Relaxed surfaces of Y2Ge2O7 (P43212)

Miller indices refer to the conventional cell with roughly a = 6.8 Å, c = 12.4 Å. A slab's termination, or an adsorbate's site, needn't be the most stable one. Unless it was free, the lattice is the bulk crystal's, which may come from another functional.

A (001) slab (16 Ge, 56 O and 16 Y atoms), relaxed in r2SCAN:
88
Lattice="9.636 0 0 0 9.636 0 0 0 27.7112" pbc="T T F"
O 7.413 9.144 7.921
O 1.084 6.9 8.129
O 5.701 2.218 8.273
O 7.813 6.037 8.643
O 2.835 1.272 8.676
O 9.549 4.142 8.764
Y 7.096 3.771 8.947
Ge 9.557 5.913 8.924
O 4.576 9.045 9.044
O 0.419 0.204 9.105
Ge 4.562 1.189 9.052
O 5.29 5.178 9.079
Y 6.315 7.609 9.092
Y 2.195 8.508 9.127
Ge 8.297 0.246 9.195
Y 1.115 2.386 9.381
O 8.307 1.949 9.824
Ge 3.846 5.135 10.008
O 2.556 3.99 10.15
O 3.373 6.804 10.121
O 7.518 8.895 10.45
O 0.164 6.554 10.608
O 4.725 1.83 10.746
O 7.069 4.033 11.154
O 2.084 8.83 11.406
O 6.102 6.809 11.646
O 1.235 1.902 11.666
O 4.353 4.895 11.835
Y 8.472 2.521 12.141
Ge 6.115 5.122 12.09
Y 3.703 7.475 12.225
O 0.195 4.265 12.283
Ge 0.3 6.009 12.255
Ge 1.129 0.265 12.376
Ge 5.022 1.256 12.36
O 5.016 9.16 12.417
Y 2.443 3.646 12.461
Y 7.288 8.545 12.519
O 9.053 0.275 12.625
O 1.988 6.06 12.901
O 6.674 1.433 12.995
O 8.869 7.021 13.21
O 3.902 2.186 13.313
O 6.67 4.794 13.726
O 1.852 0.024 13.985
O 8.72 2.632 14.399
O 4.051 7.433 14.501
O 1.856 3.385 14.717
O 6.806 8.394 14.81
O 4.235 4.543 15.086
Y 2.47 5.909 15.193
Y 7.261 1.172 15.25
Ge 5.947 4.553 15.336
O 0.198 5.294 15.294
O 5.013 0.553 15.428
Ge 0.204 3.562 15.351
Y 8.521 6.979 15.486
Ge 5.118 8.445 15.456
Y 3.654 2.297 15.57
Ge 1.297 9.332 15.621
O 9.171 9.56 15.876
O 6.053 2.916 16.046
O 1.284 7.645 16.065
O 6.902 5.624 16.306
O 2.251 0.785 16.557
O 9.543 2.988 16.965
O 4.982 7.9 17.103
O 2.7 5.559 17.261
O 7.374 0.828 17.561
O 8.191 7.65 17.59
Ge 8.664 9.319 17.703
O 3.489 2.869 17.887
Y 5.933 2.432 18.331
Ge 3.479 4.572 18.516
O 5.237 4.614 18.606
Y 7.013 5.946 18.584
Y 1.497 6.845 18.62
O 0.471 9.276 18.632
Ge 9.38 3.629 18.66
O 9.394 5.409 18.667
Y 2.278 1.047 18.764
Ge 4.739 8.541 18.788
O 4.731 0.676 18.947
O 7.653 3.546 19.035
O 2.995 8.417 19.068
O 0.883 2.601 19.438
O 5.902 7.554 19.583
O 2.595 5.31 19.791

A (001) slab (20 Ge, 70 O and 20 Y atoms), relaxed in r2SCAN:
110
Lattice="6.8137 0 0 0 13.6274 0 0 0 30.814" pbc="T T F"
O 2.301 1.574 7.917
O 5.994 9.057 8.172
O 6.081 2.253 8.255
O 4.711 13.186 8.577
O 4.595 6.396 8.703
O 0.379 6.324 8.862
Ge 5.979 0.712 9.002
Y 5.799 4.267 9.037
Ge 5.91 7.551 8.997
Y 5.813 11.092 9.013
O 0.396 13.054 8.964
O 3.594 3.937 9.092
O 3.547 10.815 9.096
Y 2.587 13.325 9.06
Ge 2.341 2.699 9.216
Y 2.539 5.95 9.365
O 1.151 3.915 9.863
Ge 2.527 9.794 10.012
O 0.989 10.583 10.085
O 2.451 8.071 10.166
O 2.43 1.408 10.443
O 5.621 1.248 10.702
O 5.646 8.159 10.695
O 5.536 11.356 11.214
O 5.554 4.336 11.273
O 3.029 5.73 11.613
O 2.899 12.567 11.7
O 3.022 9.983 11.855
Y 0.858 4.391 12.165
Ge 4.114 4.451 12.242
Y 0.747 11.334 12.19
Ge 4.098 11.392 12.157
O 0.573 6.591 12.336
Ge 6.216 7.888 12.318
Ge 6.139 1.077 12.35
O 2.878 3.258 12.413
Y 2.541 1.039 12.528
Y 2.604 7.755 12.459
O 0.512 13.45 12.489
O 0.406 2.344 13.006
O 0.542 9.122 12.973
O 4.675 0.975 13.292
O 4.74 7.842 13.267
O 4.78 4.822 13.84
O 4.799 11.425 13.769
O 1.035 11.471 14.435
O 0.962 4.682 14.47
O 2.33 7.22 14.741
O 2.323 0.434 14.819
Y 1.029 2.546 15.287
Y 1.039 9.383 15.306
O 3.231 9.669 15.306
O 6.622 0.502 15.439
O 3.215 2.905 15.375
Ge 4.474 4.097 15.436
Ge 1.059 6.146 15.378
Ge 4.466 10.888 15.436
Ge 1.067 12.937 15.378
Y 4.436 0.861 15.527
O 6.638 7.365 15.508
Y 4.446 7.652 15.508
O 5.729 2.973 15.995
O 5.737 9.814 16.073
O 4.369 12.353 16.343
O 4.442 5.564 16.379
O 1.392 5.61 17.045
O 1.373 12.212 16.974
O 1.268 2.432 17.522
O 1.333 9.192 17.547
O 3.813 1.063 17.808
O 3.949 7.912 17.841
Y 5.948 2.368 18.286
O 3.919 3.584 18.325
O 6.285 0.149 18.401
Y 6.011 9.279 18.355
Ge 2.732 2.33 18.464
Ge 2.809 9.147 18.496
O 3.98 10.444 18.478
Y 4.154 5.701 18.624
Ge 0.708 12.583 18.572
Y 4.265 12.643 18.649
Ge 0.691 5.642 18.657
O 6.429 7.051 18.959
O 6.305 4.467 19.114
O 6.436 11.305 19.201
O 2.147 12.698 19.541
O 2.129 5.678 19.6
O 2.214 2.159 20.112
O 2.239 8.876 20.119
O 5.836 1.998 20.371
O 5.858 8.963 20.648
O 4.396 6.451 20.729
Ge 5.934 7.24 20.802
O 4.558 13.12 20.951
Y 5.946 11.085 21.449
Ge 5.748 0.708 21.598
O 0.14 6.219 21.718
O 0.187 13.098 21.722
Ge 2.572 2.695 21.812
Y 5.994 3.709 21.754
O 3.803 3.98 21.85
Y 2.407 5.942 21.801
Ge 2.503 9.484 21.817
Y 2.392 12.768 21.777
O 3.786 10.71 21.952
O 1.188 10.638 22.111
O 1.304 3.848 22.237
O 2.674 1.154 22.559
O 2.587 7.977 22.642
O 5.708 1.833 22.897

A (001) slab with Ge2O2 beyond the crystal's formula (22 Ge, 72 O and 20 Y atoms), relaxed in r2SCAN:
114
Lattice="6.8137 0 0 0 13.6274 0 0 0 33.7839" pbc="T T F"
Ge 2.643 1.822 8.174
O 1.786 3.249 8.836
O 1.604 0.5 9.032
O 4.255 8.089 9.61
O 3.942 1.48 9.893
O 5.53 3.992 10.209
O 5.589 10.774 10.194
O 3.01 10.793 10.355
Y 0.945 4.12 10.496
Ge 4.303 9.579 10.461
Y 4.473 6.119 10.573
O 6.716 6.383 10.568
Y 4.349 12.83 10.562
Ge 1.123 0.617 10.695
Ge 4.294 2.916 10.833
O 6.525 13.2 10.779
Y 0.843 11.172 10.865
O 3.121 4.186 11.188
O 2.442 6.61 11.523
Ge 0.906 7.385 11.522
O 2.248 13.092 11.515
O 1.033 2.119 11.586
O 0.931 9.094 11.67
O 4.588 8.909 12.132
O 4.823 2.142 12.361
O 4.783 5.866 12.781
O 4.649 12.698 12.761
O 0.396 11.357 13.142
O 0.566 4.532 13.163
O 0.471 7.117 13.355
Y 2.719 5.659 13.573
Ge 6.216 5.72 13.712
Y 2.58 12.627 13.714
Ge 6.118 12.655 13.691
O 0.539 0.237 13.828
Ge 4.046 9.143 13.777
O 2.879 10.442 13.824
Y 0.906 2.399 13.852
Ge 4.171 2.313 13.977
Y 0.847 9.337 13.976
O 2.969 3.559 14.065
O 2.923 7.888 14.397
O 3.05 1.052 14.533
O 5.523 9.188 14.722
O 5.66 2.431 14.864
O 5.618 5.536 15.339
O 5.423 12.345 15.293
O 2.502 5.542 15.882
O 2.406 12.378 15.959
O 1.076 9.841 16.207
O 1.186 2.947 16.26
Y 2.497 7.656 16.711
Y 2.385 0.848 16.802
Ge 2.469 4.058 16.785
O 0.3 7.367 16.802
O 3.608 9.71 16.839
O 0.201 0.51 16.945
Ge 2.347 10.902 16.86
Ge 5.754 12.946 16.924
O 3.707 2.854 16.982
Ge 5.876 6.163 16.999
Y 5.792 9.372 16.981
Y 5.904 2.565 17.073
O 4.593 7.274 17.524
O 4.483 0.38 17.577
O 5.813 11.47 17.825
O 5.909 4.678 17.902
O 2.212 4.684 18.445
O 2.016 11.503 18.491
O 2.253 7.789 18.92
O 2.117 1.033 19.062
O 6.457 9.168 19.251
O 6.33 2.332 19.386
O 6.376 6.662 19.719
Y 4.253 0.884 19.808
Ge 0.764 7.908 19.807
Y 4.313 7.821 19.932
Ge 0.639 1.078 20.007
O 3.946 9.984 19.956
O 6.286 13.406 19.96
Ge 2.809 4.5 20.072
Ge 2.711 11.193 20.093
Y 5.987 11.221 20.07
Y 6.126 4.562 20.211
O 3.878 3.103 20.429
O 3.972 5.689 20.621
O 3.803 12.491 20.642
O 1.376 4.355 21.003
O 1.243 11.15 21.023
O 1.416 8.078 21.423
O 1.181 1.312 21.652
O 4.338 1.126 22.114
O 4.439 8.101 22.197
Ge 4.313 2.835 22.262
O 5.849 3.61 22.261
O 5.654 10.756 22.269
O 6.528 6.035 22.596
Y 4.25 12.676 22.919
Ge 0.887 7.305 22.951
O 3.118 10.648 23.005
Ge 4.53 9.604 23.089
O 3.309 3.837 23.215
Y 1.066 4.101 23.211
Y 0.943 11.018 23.222
Ge 0.897 0.641 23.323
Y 4.352 6.1 23.288
O 6.417 13.055 23.429
O 2.123 6.229 23.575
O 2.183 13.074 23.59
O 0.535 8.74 23.891
O 0.848 2.131 24.174
O 5.011 9.721 24.752
O 5.193 6.972 24.948
Ge 6.049 8.399 25.61

A (001) slab with Ge2O2 beyond the crystal's formula (18 Ge, 58 O and 16 Y atoms), relaxed in r2SCAN:
92
Lattice="9.636 0 0 0 9.636 0 0 0 30.9468" pbc="T T F"
Ge 8.622 7.797 8.565
O 8.058 9.363 9.307
O 5.731 2.087 9.648
O 2.255 4.616 9.747
O 0.601 7.288 9.685
O 7.787 6.563 10.004
O 2.916 1.278 10.349
O 4.632 8.997 10.478
Ge 4.653 1.132 10.576
O 9.18 4.292 10.59
O 5.224 5.118 10.617
Ge 9.4 6.02 10.636
Y 6.856 3.553 10.734
Y 2.246 8.673 10.75
Ge 8.444 0.276 10.943
O 0.552 0.401 10.924
Y 1.37 2.765 10.905
Ge 3.46 5.099 10.884
Y 5.924 7.321 11.041
O 8.179 1.928 11.53
O 3.441 6.787 11.542
O 7.424 8.824 11.878
O 2.91 3.881 12.057
O 5.125 1.773 12.202
O 0.158 6.644 12.251
O 6.926 3.989 12.914
O 2.208 8.857 12.931
O 6.17 6.743 13.229
O 1.316 1.997 13.278
Y 8.535 2.528 13.771
Y 3.7 7.373 13.838
O 5.049 9.108 13.848
Ge 1.226 0.324 13.86
O 9.128 0.25 13.929
Ge 5.128 1.214 13.873
O 0.207 4.309 13.866
Ge 6.023 5.096 13.902
Ge 0.257 6.042 13.918
Y 2.531 3.735 14.14
O 4.302 5.137 14.071
Y 7.349 8.561 14.071
O 6.759 1.316 14.591
O 1.908 6.168 14.562
O 4.016 2.164 14.82
O 8.807 7.014 14.861
O 1.907 0 15.473
O 6.792 4.818 15.473
O 8.807 2.622 16.086
O 4.016 7.472 16.127
O 1.908 3.468 16.385
O 6.759 8.32 16.355
Y 2.531 5.901 16.806
Y 7.349 1.075 16.876
O 4.302 4.499 16.876
Ge 0.257 3.594 17.029
Ge 6.023 4.54 17.045
O 9.128 9.386 17.018
O 5.049 0.528 17.099
Y 3.7 2.263 17.109
O 0.207 5.327 17.081
Ge 5.128 8.423 17.074
Ge 1.226 9.312 17.087
Y 8.535 7.108 17.176
O 6.17 2.893 17.717
O 1.316 7.639 17.669
O 2.208 0.779 18.016
O 6.926 5.647 18.033
O 0.158 2.992 18.696
O 5.125 7.863 18.745
O 2.91 5.755 18.889
O 7.424 0.812 19.069
O 3.441 2.849 19.405
O 8.179 7.708 19.417
Y 5.924 2.315 19.906
Y 1.37 6.871 20.042
O 0.552 9.235 20.023
Ge 8.444 9.36 20.004
Ge 3.46 4.537 20.063
Y 2.246 0.963 20.197
Y 6.856 6.083 20.213
Ge 9.4 3.616 20.311
O 5.224 4.518 20.33
O 9.18 5.344 20.357
Ge 4.653 8.504 20.37
O 4.632 0.639 20.469
O 2.916 8.358 20.597
O 7.787 3.073 20.943
O 2.255 5.02 21.2
O 0.601 2.348 21.262
O 5.731 7.549 21.299
O 8.058 0.273 21.639
Ge 8.622 1.839 22.382

A (001) slab with Ge2Y2O5 beyond the crystal's formula (20 Ge, 68 O and 20 Y atoms), relaxed in r2SCAN:
108
Lattice="6.8137 0 0 0 13.6274 0 0 0 30.814" pbc="T T F"
O 0.417 10.96 8.068
O 1.229 2.622 8.218
Ge 2.677 9.15 8.643
O 3.847 1.114 8.723
O 3.949 10.532 8.745
O 4.033 3.713 8.825
O 4.087 7.911 8.768
O 6.291 0.023 8.933
Y 6.024 2.231 8.978
Ge 2.756 2.473 9.01
Y 5.893 9.386 9.049
O 6.503 7.028 9.121
Ge 0.46 12.212 9.248
Y 4.389 5.887 9.371
Y 4.16 12.63 9.418
O 6.345 4.539 10.094
Ge 0.602 5.948 10.079
O 1.963 12.545 10.127
O 2.298 5.694 10.23
O 5.998 11.427 10.272
O 1.905 9.077 10.573
O 2.141 2.263 10.708
O 5.913 2.029 11.167
O 5.739 8.975 11.262
O 4.623 6.302 11.684
O 4.331 13.319 11.686
O 0.392 6.461 11.893
Ge 5.705 0.649 12.213
Ge 5.792 7.528 12.163
Ge 2.249 9.554 12.201
Y 5.831 3.97 12.268
O 3.504 10.783 12.31
Ge 2.37 2.754 12.354
O 3.684 3.895 12.426
Y 5.694 10.975 12.352
Y 2.258 12.76 12.382
O 0.066 13.037 12.441
Y 2.58 5.96 12.514
O 1.168 3.942 12.993
O 1.032 10.593 13.058
O 2.506 8.113 13.223
O 2.333 1.285 13.284
O 5.635 1.637 13.712
O 5.59 8.154 13.783
O 5.621 4.46 14.479
O 5.469 11.164 14.62
O 2.898 12.532 14.749
O 3.039 5.765 14.769
Y 0.933 4.443 15.338
O 0.551 6.633 15.323
Y 0.81 11.304 15.319
O 0.488 13.485 15.321
Ge 6.164 1.16 15.36
O 2.954 3.242 15.4
Ge 4.143 4.508 15.393
Ge 6.136 7.86 15.442
Y 2.519 1.043 15.519
Y 2.528 7.892 15.464
Ge 3.98 11.332 15.467
O 2.808 10.063 15.661
O 0.39 9.137 16.045
O 0.46 2.358 16.074
O 4.677 0.972 16.213
O 4.641 7.837 16.32
O 4.736 4.919 17.022
O 4.48 11.74 17.126
O 1.145 4.705 17.546
O 0.813 11.521 17.588
O 2.312 0.378 17.79
O 2.282 7.366 17.815
O 6.567 7.298 18.342
Y 0.846 9.387 18.287
O 3.347 2.811 18.363
O 6.665 0.59 18.534
Y 4.475 0.701 18.468
Y 1.144 2.539 18.459
Ge 1.086 6.179 18.468
Ge 4.534 4.046 18.572
Y 4.421 7.439 18.559
Ge 1.077 12.959 18.609
Ge 4.416 10.964 18.696
O 3.006 9.895 18.955
O 5.585 9.705 19.103
O 5.912 3.144 19.168
O 4.287 5.46 19.573
O 4.505 12.375 19.648
O 1.294 5.71 20.12
O 1.429 12.453 20.227
O 4.218 1.212 20.551
O 1.098 9.108 20.588
O 1.442 2.327 20.702
O 3.869 7.959 20.725
Ge 2.792 9.367 20.761
Y 6.054 2.424 21.397
Y 5.83 9.314 21.458
Ge 2.95 2.006 21.574
O 3.714 10.434 21.727
Y 4.175 5.657 21.789
Ge 0.646 5.9 21.81
Y 4.348 12.814 21.832
O 3.922 3.456 21.861
O 6.179 7.139 21.976
O 6.281 0.323 22.088
O 6.363 4.545 22.075
O 6.141 11.321 22.103
Ge 0.742 12.565 22.162
O 2.172 6.048 22.604
O 3.01 0.777 22.779

A (001) slab with Ge4O4 beyond the crystal's formula (20 Ge, 60 O and 16 Y atoms), relaxed in r2SCAN:
96
Lattice="9.636 0 0 0 9.636 0 0 0 30.9468" pbc="T T F"
Ge 8.534 7.975 8.259
Ge 6.068 9.332 8.447
O 6.796 7.57 8.809
O 7.851 0.206 9.191
O 5.481 2.173 9.595
O 9.524 7.295 9.69
O 2.161 6.117 9.897
O 5.116 9.115 10.126
O 0.129 4.093 10.224
O 2.834 0.943 10.52
Ge 4.554 1.112 10.581
O 5.021 5.065 10.552
Ge 9.416 5.745 10.595
Y 6.67 3.558 10.815
O 7.669 5.596 10.817
Y 1.862 8.184 10.832
O 0.407 0.226 10.871
Ge 8.306 0.33 10.901
Ge 3.343 5.397 10.935
Y 6.054 7.124 10.928
Y 1.183 2.383 11.045
O 8.235 1.989 11.565
O 3.727 6.996 11.746
O 2.654 4.009 11.799
O 7.437 8.769 11.82
O 0.461 6.538 12.119
O 5.143 1.749 12.164
O 6.787 3.847 13.004
O 2.047 8.718 12.99
O 1.321 1.943 13.279
O 6.205 6.734 13.3
O 0.162 4.328 13.787
Ge 0.318 6.064 13.841
Ge 1.167 0.272 13.887
Ge 5.125 1.251 13.864
Y 8.482 2.563 13.867
Ge 6.007 5.098 13.916
Y 3.708 7.406 13.919
O 5.017 9.152 13.865
O 9.072 0.296 13.977
Y 2.506 3.784 14.025
O 4.276 5.118 14.023
Y 7.309 8.568 14.033
O 6.73 1.33 14.628
O 1.916 6.113 14.622
O 3.988 2.222 14.735
O 8.852 7.045 14.757
O 1.911 0 15.473
O 6.799 4.818 15.473
O 8.852 2.591 16.19
O 3.988 7.414 16.211
O 1.916 3.523 16.325
O 6.73 8.306 16.319
Y 7.309 1.068 16.914
O 4.276 4.518 16.923
Y 2.506 5.852 16.921
Y 3.708 2.231 17.028
Ge 6.007 4.538 17.031
O 9.072 9.34 16.97
O 5.017 0.484 17.082
Ge 0.318 3.572 17.106
Y 8.482 7.073 17.08
Ge 5.125 8.385 17.083
Ge 1.167 9.364 17.06
O 0.162 5.308 17.159
O 6.205 2.902 17.647
O 1.321 7.693 17.668
O 6.787 5.789 17.942
O 2.047 0.918 17.957
O 0.461 3.098 18.828
O 5.143 7.887 18.783
O 7.437 0.867 19.127
O 2.654 5.627 19.148
O 3.727 2.64 19.201
O 8.235 7.647 19.382
Y 1.183 7.253 19.901
Y 6.054 2.512 20.019
Ge 3.343 4.239 20.011
Ge 8.306 9.306 20.046
Y 1.862 1.452 20.114
O 7.669 4.04 20.13
Y 6.67 6.078 20.132
O 0.407 9.41 20.075
Ge 9.416 3.891 20.351
O 5.021 4.572 20.395
Ge 4.554 8.524 20.366
O 2.834 8.694 20.427
O 0.129 5.543 20.723
O 5.116 0.522 20.82
O 2.161 3.519 21.05
O 9.524 2.341 21.257
O 5.481 7.463 21.352
O 7.851 9.43 21.756
O 6.796 2.066 22.138
Ge 6.068 0.304 22.5
Ge 8.534 1.662 22.688

A (001) slab with F added as an adsorbate (1 F, 8 Ge, 28 O and 8 Y atoms, net moment 1 μB), relaxed in r2SCAN with the first 30 atoms held:
45
Lattice="6.8137 0 0 0 6.8137 0 0 0 27.9587" pbc="T T F"
O 0.363 6.716 6.228
Y 2.401 6.545 6.863
O 4.473 0.428 7.306
Ge 5.916 6.234 7.285
O 5.503 4.6 7.556
O 2.213 4.916 8.071
O 2.111 1.105 8.506
O 6.474 6.517 9.095
O 6.273 2.221 9.439
Y 4.197 1.152 9.547
Ge 0.723 1.064 9.553
Y 5.9 4.33 9.711
Ge 2.711 4.58 9.695
O 3.815 3.244 9.793
O 3.897 5.796 10.308
O 1.235 4.435 10.614
O 1.546 1.03 11.093
O 4.37 1.273 11.848
O 5.665 3.895 12.057
Y 4.377 5.945 12.625
O 6.564 6.308 12.618
Ge 4.459 2.775 12.698
Ge 1.052 0.632 12.761
O 3.157 3.913 12.841
Y 0.97 4.275 12.834
O 2.259 6.326 13.402
O 0.963 2.134 13.611
O 4.953 2.377 14.366
O 4.642 5.785 14.844
O 0.49 4.424 15.151
O 0.42 0.143 15.732
Y 2.491 5.864 15.659
Ge 6.112 5.623 15.791
Y 0.801 2.271 15.935
Ge 4.098 2.386 15.911
O 2.886 1.158 16.047
O 2.946 3.711 16.208
O 5.47 2.357 16.975
O 5.699 5.256 17.433
O 2.366 5.287 17.843
O 0.997 2.744 18.154
Y 5.753 3.647 18.707
Ge 2.194 3.807 18.812
O 3.705 3.375 19.457
F 0.951 4.434 20.008

A (001) slab with F added as an adsorbate (1 F, 8 Ge, 28 O and 8 Y atoms, net moment 1 μB), relaxed in r2SCAN with the first 30 atoms held:
45
Lattice="6.8137 0 0 0 6.8137 0 0 0 27.9587" pbc="T T F"
O 0.363 6.716 6.228
Y 2.401 6.545 6.863
O 4.473 0.428 7.306
Ge 5.916 6.234 7.285
O 5.503 4.6 7.556
O 2.213 4.916 8.071
O 2.111 1.105 8.506
O 6.474 6.517 9.095
O 6.273 2.221 9.439
Y 4.197 1.152 9.547
Ge 0.723 1.064 9.553
Y 5.9 4.33 9.711
Ge 2.711 4.58 9.695
O 3.815 3.244 9.793
O 3.897 5.796 10.308
O 1.235 4.435 10.614
O 1.546 1.03 11.093
O 4.37 1.273 11.848
O 5.665 3.895 12.057
Y 4.377 5.945 12.625
O 6.564 6.308 12.618
Ge 4.459 2.775 12.698
Ge 1.052 0.632 12.761
O 3.157 3.913 12.841
Y 0.97 4.275 12.834
O 2.259 6.326 13.402
O 0.963 2.134 13.611
O 4.953 2.377 14.366
O 4.642 5.785 14.844
O 0.49 4.424 15.151
O 0.42 0.136 15.615
Y 2.491 5.926 15.662
Ge 6.117 5.626 15.785
Y 0.658 2.248 15.898
Ge 4.121 2.382 15.941
O 2.836 1.226 16.014
O 3.113 3.803 16.415
O 5.482 2.291 16.989
O 5.735 5.318 17.429
O 1.048 2.917 18.011
O 1.913 5.594 17.956
Ge 2.452 3.888 18.204
Y 5.868 3.721 18.85
O 3.72 3.64 19.273
F 0.254 4.338 20.345

A (001) slab with F added as an adsorbate (1 F, 8 Ge, 28 O and 8 Y atoms, net moment 1 μB), relaxed in r2SCAN with the first 30 atoms held:
45
Lattice="6.8137 0 0 0 6.8137 0 0 0 27.9587" pbc="T T F"
O 0.363 6.716 6.228
Y 2.401 6.545 6.863
O 4.473 0.428 7.306
Ge 5.916 6.234 7.285
O 5.503 4.6 7.556
O 2.213 4.916 8.071
O 2.111 1.105 8.506
O 6.474 6.517 9.095
O 6.273 2.221 9.439
Y 4.197 1.152 9.547
Ge 0.723 1.064 9.553
Y 5.9 4.33 9.711
Ge 2.711 4.58 9.695
O 3.815 3.244 9.793
O 3.897 5.796 10.308
O 1.235 4.435 10.614
O 1.546 1.03 11.093
O 4.37 1.273 11.848
O 5.665 3.895 12.057
Y 4.377 5.945 12.625
O 6.564 6.308 12.618
Ge 4.459 2.775 12.698
Ge 1.052 0.632 12.761
O 3.157 3.913 12.841
Y 0.97 4.275 12.834
O 2.259 6.326 13.402
O 0.963 2.134 13.611
O 4.953 2.377 14.366
O 4.642 5.785 14.844
O 0.49 4.424 15.151
O 0.438 0.114 15.721
Y 2.524 5.933 15.697
Ge 6.108 5.618 15.781
O 2.86 1.255 15.854
Y 0.774 2.233 15.89
Ge 4.118 2.433 15.944
O 3.007 3.747 16.556
O 5.53 2.382 16.93
O 5.628 5.223 17.395
O 3.465 6.039 17.838
F 0.946 2.129 18.088
Ge 3.019 4.385 18.391
Y 6.237 3.613 18.679
O 1.372 4.647 18.771
O 4.175 3.618 19.37
